Relaxed crystal structures

Mg4ZrN4 (P-1), relaxed in r2SCAN:
{"group": "P-1", "cell": {"a": 5.596, "b": 5.639, "c": 8.385, "alpha": 70.53, "beta": 81.18, "gamma": 67.37}, "sites": [["Mg", "2i", 0.2175, 0.3341, 0.2824], ["Mg", "2i", 0.2402, 0.5535, 0.9287], ["Mg", "2i", 0.2445, 0.9963, 0.0808], ["Mg", "2i", 0.2572, 0.7359, 0.5003], ["Zr", "2i", 0.2306, 0.1092, 0.7172], ["N", "2i", 0.0056, 0.0846, 0.3043], ["N", "2i", 0.0219, 0.3168, 0.8826], ["N", "2i", 0.3465, 0.3388, 0.4947], ["N", "2i", 0.4952, 0.8009, 0.8993]]}

MgWN2 (P-6m2), relaxed in r2SCAN:
{"group": "P-6m2", "cell": {"a": 2.904, "c": 5.398}, "sites": [["W", "1a", 0, 0, 0], ["N", "2h", "1/3", "2/3", 0.24], ["Mg", "1f", "2/3", "1/3", 0.5]]}

MgWN2 (P63/mmc), relaxed in r2SCAN:
{"group": "P6_3/mmc", "cell": {"a": 2.896, "c": 10.884}, "sites": [["Mg", "2a", 0, 0, 0], ["W", "2b", 0, 0, 0.25], ["N", "4f", "1/3", "2/3", 0.1292]]}

MgRe2N4 (Pnnm), relaxed in r2SCAN:
{"group": "Pnnm", "cell": {"a": 10.932, "b": 4.838, "c": 2.829}, "sites": [["Mg", "2a", 0, 0, 0], ["Re", "4g", 0.2428, 0.3468, 0], ["N", "4g", 0.1399, 0.6904, 0], ["N", "4g", 0.3684, 0.6674, 0]]}

MgRe2N4 (P-3m1), relaxed in r2SCAN:
{"group": "P-3m1", "cell": {"a": 2.845, "c": 10.421}, "sites": [["Mg", "1a", 0, 0, 0], ["N", "2d", "1/3", "2/3", 0.1305], ["Re", "2d", "2/3", "1/3", 0.2571], ["N", "2d", "1/3", "2/3", 0.3708]]}

MgRe2N4 (Pbcn), relaxed in r2SCAN:
{"group": "Pbcn", "cell": {"a": 11.05, "b": 5.593, "c": 4.861}, "sites": [["Mg", "4c", 0, 0.1733, 0.25], ["Re", "8d", 0.251, 0.1257, 0.5941], ["N", "8d", 0.1343, 0.119, 0.9281], ["N", "8d", 0.1383, 0.6259, 0.9276]]}

MgRe2N4 (P63/mmc), relaxed in r2SCAN:
{"group": "P6_3/mmc", "cell": {"a": 5.624, "c": 11.648}, "sites": [["Mg", "4f", "1/3", "2/3", 0.028], ["Re", "2b", 0, 0, 0.25], ["Re", "6h", 0.4998, -0.0004, 0.25], ["N", "4f", "2/3", "1/3", 0.1441], ["N", "12k", 0.168, 0.336, 0.1423]]}
